Relaxed structures: Fm-3m Na2Se(111) on P63mc CdS(0001)A

3 cells of Na2Se(111) on 4 of CdS(0001)A, with [11-2] along [11-20]; the film is strained by +0.6% and +0.6% in the plane and −0.3% along its normal. The learned potential PET-MAD placed the film on the substrate, for up to three pairs of terminations. DFT then relaxed up to 6 Å on each side of the interface, with the rest of the substrate held and the rest of the film rigid, and the same atoms of each slab alone.

The strained slab of Fm-3m Na2Se(111) alone (30 Na and 15 Se atoms), relaxed in r2SCAN+rVV10:
45
Lattice="8.2985 0 0 -4.1492 7.1867 0 0 0 30.72" pbc="T T F"
Na 2.105 1.203 6.729
Na -2.047 3.594 6.72
Na 2.106 5.992 6.727
Se 4.874 1.198 7.574
Se 0.724 3.596 7.577
Se -3.426 5.991 7.573
Na -0.664 1.198 8.584
Na 3.492 3.595 8.579
Na -0.659 5.989 8.58
Na 4.866 1.203 10.51
Na 0.718 3.603 10.506
Na -3.43 6 10.511
Se -0.665 1.207 11.478
Se 3.484 3.602 11.478
Se -0.665 5.998 11.478
Na 2.101 1.207 12.447
Na -2.048 3.602 12.447
Na 2.101 5.998 12.447
Na -0.665 1.207 14.386
Na 3.484 3.602 14.386
Na -0.665 5.998 14.386
Se 2.101 1.207 15.355
Se -2.048 3.602 15.355
Se 2.101 5.998 15.355
Na 4.867 1.207 16.324
Na 0.718 3.602 16.324
Na -3.431 5.998 16.324
Na 2.101 1.207 18.263
Na -2.048 3.602 18.263
Na 2.101 5.998 18.263
Se 4.867 1.207 19.232
Se 0.718 3.602 19.232
Se -3.431 5.998 19.232
Na -0.671 1.204 20.201
Na 3.478 3.599 20.201
Na -0.671 5.995 20.201
Na 4.876 1.212 22.126
Na 0.726 3.607 22.126
Na -3.423 6.003 22.126
Se -0.66 1.207 23.142
Se 3.49 3.603 23.142
Se -0.66 5.998 23.142
Na 2.104 1.207 24
Na -2.045 3.603 24
Na 2.104 5.998 24

The interface (28 Cd, 30 Na, 28 S and 15 Se atoms), relaxed in r2SCAN+rVV10:
101
Lattice="8.2985 0 0 -4.1492 7.1867 0 0 0 53.76" pbc="T T F"
S 2.058 1.144 6.581
S -0.062 4.819 6.583
S 4.183 4.824 6.585
Cd -2.087 5.992 7.542
Cd 0.375 2.621 7.566
Cd 3.745 2.622 7.561
Cd 2.059 5.546 7.561
S -0.014 2.397 10.056
S 4.146 2.396 10.053
S -2.083 5.993 10.107
S 2.067 5.999 10.052
Cd 2.066 1.191 10.889
Cd 6.214 1.201 10.888
Cd -0.017 4.802 10.888
Cd 4.15 4.799 10.888
S 2.075 1.198 13.429
S 6.224 1.198 13.429
S 0 4.791 13.429
S 4.149 4.791 13.429
Cd 0 2.396 14.269
Cd 4.149 2.396 14.269
Cd -2.075 5.989 14.269
Cd 2.075 5.989 14.269
S 0 2.396 16.81
S 4.149 2.396 16.81
S -2.075 5.989 16.81
S 2.075 5.989 16.81
Cd 2.075 1.198 17.649
Cd 6.224 1.198 17.649
Cd 0 4.791 17.649
Cd 4.149 4.791 17.649
S 2.075 1.198 20.19
S 6.224 1.198 20.19
S 0 4.791 20.19
S 4.149 4.791 20.19
Cd 0 2.396 21.03
Cd 4.149 2.396 21.03
Cd -2.075 5.989 21.03
Cd 2.075 5.989 21.03
S 0 2.396 23.571
S 4.149 2.396 23.571
S -2.075 5.989 23.571
S 2.075 5.989 23.571
Cd 0.03 4.763 24.348
Cd 4.106 4.78 24.346
Cd 2.08 1.24 24.35
Cd 6.223 1.197 24.638
S 1.636 1.173 26.837
S 4.408 4.42 26.822
S 0.228 5.192 26.828
Cd -2.05 5.986 26.758
S 6.24 1.198 27.253
Cd 3.786 1.911 27.961
Cd -0.259 2.993 27.992
Cd 2.788 5.94 28.04
S 2.089 3.604 29.078
Na 0.481 5.772 29.824
Na 1.017 1.171 29.901
Na 4.703 3.779 30.032
Se 3.668 0.996 30.8
Se -0.943 3.541 30.8
Se 3.591 6.253 30.791
Na 6.255 1.182 31.767
Na 2.014 3.627 31.757
Na -2.037 5.997 31.834
Na 3.498 1.196 33.711
Na -0.715 3.574 33.725
Na 3.471 6.016 33.717
Se 6.234 1.2 34.693
Se 2.085 3.595 34.693
Se -2.064 5.991 34.693
Na 0.702 1.2 35.662
Na 4.851 3.595 35.662
Na 0.702 5.991 35.662
Na 6.234 1.2 37.601
Na 2.085 3.595 37.601
Na -2.064 5.991 37.601
Se 0.702 1.2 38.57
Se 4.851 3.595 38.57
Se 0.702 5.991 38.57
Na 3.468 1.2 39.54
Na -0.681 3.595 39.54
Na 3.468 5.991 39.54
Na 0.702 1.2 41.478
Na 4.851 3.595 41.478
Na 0.702 5.991 41.478
Se 3.468 1.2 42.447
Se -0.681 3.595 42.447
Se 3.468 5.991 42.447
Na 6.228 1.196 43.416
Na 2.079 3.592 43.416
Na -2.071 5.988 43.416
Na 3.476 1.204 45.341
Na -0.673 3.6 45.341
Na 3.476 5.996 45.341
Se 6.239 1.2 46.358
Se 2.09 3.596 46.358
Se -2.059 5.991 46.358
Na 0.705 1.2 47.216
Na 4.854 3.596 47.216
Na 0.705 5.991 47.216
